Relaxed surfaces of NbMoC (P4/nmm)

Miller indices refer to the conventional cell with roughly a = 3.2 Å, c = 7.7 Å. A slab's termination, or an adsorbate's site, needn't be the most stable one. Unless it was free, the lattice is the bulk crystal's, which may come from another functional.

A (001) slab (4 C, 4 Mo and 4 Nb atoms), relaxed in RPBE:
12
Lattice="3.2072 0 0 0 3.2072 0 0 0 28.0802" pbc="T T F"
C 0.802 0.802 7.333
Nb 2.405 2.405 7.566
Mo 0.802 0.802 9.503
Mo 2.405 2.405 10.847
Nb 0.802 0.802 12.961
C 2.405 2.405 12.953
C 0.802 0.802 15.127
Nb 2.405 2.405 15.12
Mo 0.802 0.802 17.233
Mo 2.405 2.405 18.577
Nb 0.802 0.802 20.514
C 2.405 2.405 20.747

A (001) slab with H added as an adsorbate (16 C, 1 H, 16 Mo and 16 Nb atoms), relaxed in RPBE with the first 24 atoms held:
49
Lattice="6.4144 0 0 0 6.4144 0 0 0 28.0802" pbc="T T F"
C 0.802 0.802 6.083
C 4.009 0.802 6.083
C 0.802 4.009 6.083
C 4.009 4.009 6.083
Nb 2.405 2.405 6.316
Nb 5.613 2.405 6.316
Nb 2.405 5.613 6.316
Nb 5.613 5.613 6.316
Mo 0.802 0.802 8.253
Mo 4.009 0.802 8.253
Mo 0.802 4.009 8.253
Mo 4.009 4.009 8.253
Mo 2.405 2.405 9.597
Mo 5.613 2.405 9.597
Mo 2.405 5.613 9.597
Mo 5.613 5.613 9.597
Nb 0.802 0.802 11.711
Nb 4.009 0.802 11.711
C 2.405 2.405 11.703
C 5.613 2.405 11.703
Nb 0.802 4.009 11.711
Nb 4.009 4.009 11.711
C 2.405 5.613 11.703
C 5.613 5.613 11.703
C 0.802 0.801 13.879
C 4.01 0.801 13.879
Nb 2.406 2.406 13.876
Nb 5.613 2.405 13.878
C 0.802 4.009 13.88
C 4.01 4.009 13.881
Nb 2.406 5.612 13.878
Nb 5.613 5.612 13.88
Mo 0.822 0.818 15.986
Mo 3.994 0.818 15.987
Mo 0.822 3.99 15.988
Mo 3.993 3.989 15.99
Mo 5.615 2.404 17.339
Mo 2.409 5.609 17.339
Mo 5.617 5.612 17.316
Mo 2.405 2.397 17.443
Nb 0.774 0.769 19.224
Nb 4.05 0.775 19.228
Nb 0.782 4.043 19.23
Nb 4.042 4.038 19.235
C 5.624 2.407 19.529
C 2.412 5.621 19.529
C 5.62 5.615 19.505
C 2.425 2.425 19.693
H 2.349 2.306 20.794

A (001) slab with H added as an adsorbate (16 C, 1 H, 16 Mo and 16 Nb atoms), relaxed in RPBE with the first 24 atoms held:
49
Lattice="6.4144 0 0 0 6.4144 0 0 0 28.0802" pbc="T T F"
C 0.802 0.802 6.083
C 4.009 0.802 6.083
C 0.802 4.009 6.083
C 4.009 4.009 6.083
Nb 2.405 2.405 6.316
Nb 5.613 2.405 6.316
Nb 2.405 5.613 6.316
Nb 5.613 5.613 6.316
Mo 0.802 0.802 8.253
Mo 4.009 0.802 8.253
Mo 0.802 4.009 8.253
Mo 4.009 4.009 8.253
Mo 2.405 2.405 9.597
Mo 5.613 2.405 9.597
Mo 2.405 5.613 9.597
Mo 5.613 5.613 9.597
Nb 0.802 0.802 11.711
Nb 4.009 0.802 11.711
C 2.405 2.405 11.703
C 5.613 2.405 11.703
Nb 0.802 4.009 11.711
Nb 4.009 4.009 11.711
C 2.405 5.613 11.703
C 5.613 5.613 11.703
C 0.802 0.802 13.882
C 4.009 0.802 13.882
Nb 2.408 2.408 13.874
Nb 5.61 2.408 13.874
C 0.802 4.009 13.882
C 4.009 4.009 13.885
Nb 2.408 5.61 13.874
Nb 5.61 5.61 13.874
Mo 0.802 0.802 15.988
Mo 4.009 0.802 15.996
Mo 0.802 4.009 15.996
Mo 4.009 4.009 16.007
Mo 2.402 2.402 17.312
Mo 5.616 2.402 17.312
Mo 2.402 5.616 17.312
Mo 5.616 5.616 17.312
Nb 4.009 0.802 19.28
Nb 0.802 4.009 19.28
Nb 4.009 4.009 19.257
Nb 0.802 0.802 19.467
C 2.411 2.411 19.472
C 5.607 2.411 19.472
C 2.411 5.607 19.472
C 5.607 5.607 19.472
H 0.802 0.802 21.265

A (001) slab with S added as an adsorbate (16 C, 16 Mo, 16 Nb and 1 S atoms), relaxed in RPBE with the first 24 atoms held:
49
Lattice="6.4144 0 0 0 6.4144 0 0 0 28.0802" pbc="T T F"
C 0.802 0.802 6.083
C 4.009 0.802 6.083
C 0.802 4.009 6.083
C 4.009 4.009 6.083
Nb 2.405 2.405 6.316
Nb 5.613 2.405 6.316
Nb 2.405 5.613 6.316
Nb 5.613 5.613 6.316
Mo 0.802 0.802 8.253
Mo 4.009 0.802 8.253
Mo 0.802 4.009 8.253
Mo 4.009 4.009 8.253
Mo 2.405 2.405 9.597
Mo 5.613 2.405 9.597
Mo 2.405 5.613 9.597
Mo 5.613 5.613 9.597
Nb 0.802 0.802 11.711
Nb 4.009 0.802 11.711
C 2.405 2.405 11.703
C 5.613 2.405 11.703
Nb 0.802 4.009 11.711
Nb 4.009 4.009 11.711
C 2.405 5.613 11.703
C 5.613 5.613 11.703
C 0.796 0.803 13.883
C 4.005 0.803 13.88
Nb 2.405 2.405 13.871
Nb 5.609 2.405 13.873
C 0.796 4.008 13.883
C 4.005 4.008 13.88
Nb 2.399 5.613 13.881
Nb 5.602 5.613 13.888
Mo 0.806 0.808 15.994
Mo 3.977 0.805 15.995
Mo 0.806 4.003 15.994
Mo 3.977 4.005 15.995
Mo 5.592 2.405 17.289
Mo 2.386 5.613 17.343
Mo 5.594 5.613 17.295
Mo 2.372 2.405 17.416
Nb 4.044 0.77 19.23
Nb 4.044 4.041 19.23
Nb 0.791 0.762 19.337
Nb 0.791 4.049 19.337
C 5.586 2.405 19.392
C 2.422 5.613 19.549
C 5.635 5.613 19.509
C 2.512 2.405 19.639
S 1.589 2.405 21.181

A (001) slab with S added as an adsorbate (16 C, 16 Mo, 16 Nb and 1 S atoms), relaxed in RPBE with the first 24 atoms held:
49
Lattice="6.4144 0 0 0 6.4144 0 0 0 28.0802" pbc="T T F"
C 0.802 0.802 6.083
C 4.009 0.802 6.083
C 0.802 4.009 6.083
C 4.009 4.009 6.083
Nb 2.405 2.405 6.316
Nb 5.613 2.405 6.316
Nb 2.405 5.613 6.316
Nb 5.613 5.613 6.316
Mo 0.802 0.802 8.253
Mo 4.009 0.802 8.253
Mo 0.802 4.009 8.253
Mo 4.009 4.009 8.253
Mo 2.405 2.405 9.597
Mo 5.613 2.405 9.597
Mo 2.405 5.613 9.597
Mo 5.613 5.613 9.597
Nb 0.802 0.802 11.711
Nb 4.009 0.802 11.711
C 2.405 2.405 11.703
C 5.613 2.405 11.703
Nb 0.802 4.009 11.711
Nb 4.009 4.009 11.711
C 2.405 5.613 11.703
C 5.613 5.613 11.703
C 0.803 0.803 13.882
C 4.008 0.804 13.882
Nb 2.409 2.409 13.868
Nb 5.614 2.406 13.877
C 0.804 4.008 13.882
C 4.009 4.009 13.878
Nb 2.406 5.614 13.877
Nb 5.609 5.609 13.89
Mo 0.81 0.81 15.99
Mo 4.001 0.81 15.996
Mo 0.81 4.001 15.996
Mo 4.003 4.003 15.993
Mo 5.607 2.4 17.321
Mo 2.4 5.607 17.321
Mo 5.608 5.608 17.309
Mo 2.393 2.393 17.388
Nb 4.069 4.069 19.23
Nb 0.783 0.783 19.337
Nb 4.058 0.796 19.285
Nb 0.796 4.058 19.285
C 5.633 2.439 19.477
C 2.482 2.482 19.54
C 2.439 5.633 19.477
C 5.64 5.64 19.531
S 2.034 2.034 21.214
